Relaxed surfaces of Ni (P63/mmc)

Miller indices refer to the conventional cell with roughly a = 2.5 Å, c = 4.0 Å. A slab's termination, or an adsorbate's site, needn't be the most stable one. Unless it was free, the lattice is the bulk crystal's, which may come from another functional.

A (10-12) slab (Ni14, net moment 10.6 μB), relaxed in r2SCAN:
14
Lattice="2.4465 0 0 0 5.8758 0 0 0 23.7652" pbc="T T F"
Ni 0 1.177 7.103
Ni 1.223 3.036 8.003
Ni 1.223 5.446 8.44
Ni 0 1.498 9.456
Ni 0 3.937 9.922
Ni 1.223 5.849 10.902
Ni 1.223 2.392 11.407
Ni 0 4.304 12.358
Ni 0 0.847 12.863
Ni 1.223 2.76 13.844
Ni 1.223 5.199 14.31
Ni 0 1.251 15.325
Ni 0 3.661 15.762
Ni 1.223 5.52 16.662

A (30-32) slab (Ni64, net moment 47.9 μB), relaxed in r2SCAN:
64
Lattice="2.4465 0 0 0 25.8523 0 0 0 24.6553" pbc="T T F"
Ni 0 2.477 7.084
Ni 1.223 4.569 7.131
Ni 0 0.051 7.687
Ni 1.223 23.799 7.687
Ni 1.223 10.833 7.758
Ni 0 12.921 7.772
Ni 0 6.322 8.323
Ni 0 19.256 8.333
Ni 1.223 21.359 8.317
Ni 1.223 8.437 8.357
Ni 1.223 14.698 8.922
Ni 0 16.827 8.941
Ni 1.223 1.749 9.02
Ni 0 3.924 9.066
Ni 0 23.058 9.629
Ni 0 10.086 9.705
Ni 1.223 12.272 9.714
Ni 1.223 25.221 9.659
Ni 1.223 18.486 10.278
Ni 0 20.658 10.296
Ni 1.223 5.598 10.358
Ni 0 7.733 10.354
Ni 1.223 16.121 10.932
Ni 0 1.043 11.012
Ni 1.223 3.186 11.03
Ni 0 13.982 10.952
Ni 1.223 22.35 11.618
Ni 0 24.5 11.641
Ni 1.223 9.41 11.713
Ni 0 11.558 11.692
Ni 0 17.806 12.285
Ni 1.223 19.956 12.285
Ni 0 4.88 12.37
Ni 1.223 7.03 12.37
Ni 0 15.427 12.942
Ni 1.223 0.336 13.014
Ni 0 2.486 13.037
Ni 1.223 13.278 12.964
Ni 0 21.65 13.625
Ni 1.223 23.793 13.643
Ni 0 8.715 13.723
Ni 1.223 10.855 13.704
Ni 1.223 17.103 14.301
Ni 0 19.239 14.297
Ni 1.223 4.178 14.36
Ni 0 6.35 14.377
Ni 0 12.564 14.941
Ni 1.223 1.778 15.026
Ni 1.223 14.75 14.95
Ni 0 25.468 14.996
Ni 1.223 20.912 15.59
Ni 0 23.087 15.635
Ni 1.223 8.009 15.714
Ni 0 10.138 15.733
Ni 0 3.477 16.339
Ni 1.223 5.58 16.322
Ni 0 16.399 16.299
Ni 1.223 18.515 16.332
Ni 1.223 11.915 16.884
Ni 0 14.004 16.897
Ni 0 1.037 16.968
Ni 1.223 24.785 16.968
Ni 0 20.267 17.524
Ni 1.223 22.359 17.572

A (30-32) slab (Ni32, net moment 24 μB), relaxed in r2SCAN:
32
Lattice="2.4465 0 0 0 12.9261 0 0 0 23.9881" pbc="T T F"
Ni 0 2.459 7.064
Ni 1.223 4.556 7.099
Ni 0 0.029 7.693
Ni 1.223 10.857 7.711
Ni 0 6.321 8.279
Ni 1.223 8.445 8.316
Ni 1.223 1.734 9
Ni 0 3.914 9.033
Ni 0 10.094 9.66
Ni 1.223 12.265 9.671
Ni 1.223 5.598 10.312
Ni 0 7.733 10.308
Ni 0 1.036 10.987
Ni 1.223 3.183 10.998
Ni 1.223 9.413 11.667
Ni 0 11.564 11.664
Ni 0 4.886 12.324
Ni 1.223 7.037 12.322
Ni 1.223 0.341 12.99
Ni 0 2.488 13.001
Ni 0 8.717 13.68
Ni 1.223 10.852 13.676
Ni 1.223 4.185 14.317
Ni 0 6.357 14.329
Ni 1.223 1.79 14.988
Ni 0 12.536 14.955
Ni 1.223 8.005 15.672
Ni 0 10.129 15.709
Ni 0 3.495 16.295
Ni 1.223 5.593 16.278
Ni 0 1.065 16.924
Ni 1.223 11.894 16.889

A (30-31) slab (Ni30, net moment 22.6 μB), relaxed in r2SCAN:
30
Lattice="2.4465 0 0 1.2232 12.3943 0 0 0 24.0697" pbc="T T F"
Ni 1.223 0.874 7.122
Ni 1.223 11.205 7.416
Ni 1.223 4.902 7.767
Ni 2.446 2.802 8.018
Ni 1.223 8.925 8.366
Ni 2.446 6.814 8.659
Ni 2.446 0.532 9.138
Ni 2.446 10.765 9.451
Ni 2.446 4.555 9.787
Ni 1.223 2.422 10.12
Ni 2.446 8.545 10.443
Ni 1.223 6.439 10.775
Ni 1.223 0.15 11.202
Ni 1.223 10.427 11.537
Ni 1.223 4.168 11.86
Ni 2.446 2.042 12.209
Ni 1.223 8.178 12.533
Ni 2.446 6.06 12.868
Ni 1.223 12.166 13.295
Ni 2.446 10.06 13.627
Ni 2.446 3.788 13.949
Ni 1.223 1.655 14.282
Ni 2.446 7.84 14.618
Ni 1.223 5.678 14.932
Ni 2.446 11.791 15.411
Ni 1.223 9.68 15.704
Ni 1.223 3.408 16.051
Ni 2.446 1.309 16.303
Ni 1.223 7.4 16.654
Ni 2.446 5.337 16.948

A (21-33) slab (Ni30, net moment 22.8 μB), relaxed in r2SCAN:
30
Lattice="4.7492 0 0 -0.6301 6.442 0 0 0 23.75" pbc="T T F"
Ni 1.435 6.183 7.116
Ni 3.811 5.521 7.225
Ni 1.418 1.98 7.743
Ni 3.758 1.313 7.824
Ni 0.761 4.22 8.341
Ni 3.138 3.56 8.427
Ni 0.739 0.076 9.086
Ni 2.478 5.809 9.2
Ni 0.093 2.357 9.76
Ni 2.484 1.653 9.857
Ni 4.223 4.594 10.422
Ni 1.854 3.899 10.543
Ni 4.211 0.414 11.136
Ni 1.209 6.156 11.255
Ni 3.587 2.672 11.834
Ni 1.209 1.978 11.916
Ni 2.957 4.936 12.495
Ni 0.585 4.236 12.614
Ni 2.942 0.751 13.207
Ni 0.573 0.056 13.328
Ni 2.311 2.997 13.893
Ni -0.046 2.293 13.99
Ni 1.688 5.283 14.55
Ni 4.057 4.574 14.664
Ni 1.658 1.09 15.323
Ni 4.035 0.43 15.409
Ni 1.038 3.337 15.926
Ni 3.378 2.67 16.007
Ni 0.355 5.571 16.525
Ni 2.731 4.909 16.634

A (20-23) slab (Ni26, net moment 19.6 μB), relaxed in r2SCAN:
26
Lattice="2.4465 0 0 1.2232 10.3286 0 0 0 24.6959" pbc="T T F"
Ni 2.446 1.642 7.09
Ni 1.223 3.608 7.747
Ni 1.223 6.086 7.89
Ni 2.446 8.082 8.517
Ni 1.223 0.224 8.635
Ni 2.446 2.273 9.384
Ni 2.446 4.774 9.522
Ni 1.223 6.829 10.195
Ni 1.223 9.273 10.302
Ni 1.223 0.968 11.018
Ni 1.223 3.455 11.172
Ni 2.446 5.5 11.859
Ni 2.446 7.964 12.013
Ni 1.223 9.984 12.683
Ni 2.446 2.119 12.837
Ni 1.223 4.164 13.524
Ni 1.223 6.651 13.678
Ni 2.446 8.674 14.394
Ni 1.223 0.789 14.501
Ni 2.446 2.845 15.174
Ni 2.446 5.346 15.312
Ni 1.223 7.394 16.061
Ni 1.223 9.865 16.179
Ni 1.223 1.533 16.805
Ni 1.223 4.011 16.949
Ni 2.446 5.977 17.606

A (10-16) slab (Ni32, net moment 23.9 μB), relaxed in r2SCAN:
32
Lattice="2.4465 0 0 0 13.348 0 0 0 23.8872" pbc="T T F"
Ni 1.223 12.975 7.137
Ni 1.223 5.661 7.35
Ni 0 10.993 7.679
Ni 0 3.64 7.86
Ni 1.223 8.989 8.307
Ni 1.223 1.645 8.462
Ni 0 7.001 8.919
Ni 0 12.964 9.173
Ni 1.223 4.925 9.557
Ni 1.223 10.908 9.816
Ni 0 2.876 10.198
Ni 0 8.905 10.447
Ni 1.223 0.882 10.873
Ni 1.223 6.881 11.083
Ni 0 12.211 11.532
Ni 0 4.858 11.703
Ni 1.223 10.196 12.184
Ni 1.223 2.844 12.356
Ni 0 8.174 12.804
Ni 0 0.824 13.014
Ni 1.223 6.15 13.44
Ni 1.223 12.179 13.689
Ni 0 4.146 14.071
Ni 0 10.129 14.33
Ni 1.223 2.09 14.714
Ni 1.223 8.053 14.968
Ni 0 0.061 15.426
Ni 0 6.065 15.58
Ni 1.223 11.414 16.028
Ni 1.223 4.061 16.208
Ni 0 9.394 16.538
Ni 0 2.079 16.75

A (20-25) slab (Ni32, net moment 24 μB), relaxed in r2SCAN:
32
Lattice="2.4465 0 0 1.2232 13.3605 0 0 0 24.8462" pbc="T T F"
Ni 2.446 0.82 7.15
Ni 2.446 6.653 7.756
Ni 1.223 2.582 8.221
Ni 2.446 12.453 8.326
Ni 1.223 8.403 8.849
Ni 1.223 4.91 8.909
Ni 2.446 0.885 9.502
Ni 1.223 10.742 9.531
Ni 2.446 6.709 10.12
Ni 2.446 3.248 10.225
Ni 2.446 12.53 10.758
Ni 2.446 9.081 10.855
Ni 1.223 5.039 11.402
Ni 1.223 1.544 11.532
Ni 1.223 10.867 12.043
Ni 1.223 7.382 12.161
Ni 2.446 3.34 12.686
Ni 1.223 13.216 12.803
Ni 2.446 9.178 13.314
Ni 2.446 5.684 13.444
Ni 1.223 1.641 13.992
Ni 2.446 11.553 14.088
Ni 1.223 7.474 14.621
Ni 1.223 4.014 14.726
Ni 1.223 9.838 15.345
Ni 1.223 13.341 15.315
Ni 2.446 5.813 15.937
Ni 2.446 2.319 15.997
Ni 2.446 11.63 16.52
Ni 2.446 8.141 16.625
Ni 1.223 4.069 17.09
Ni 1.223 9.902 17.696
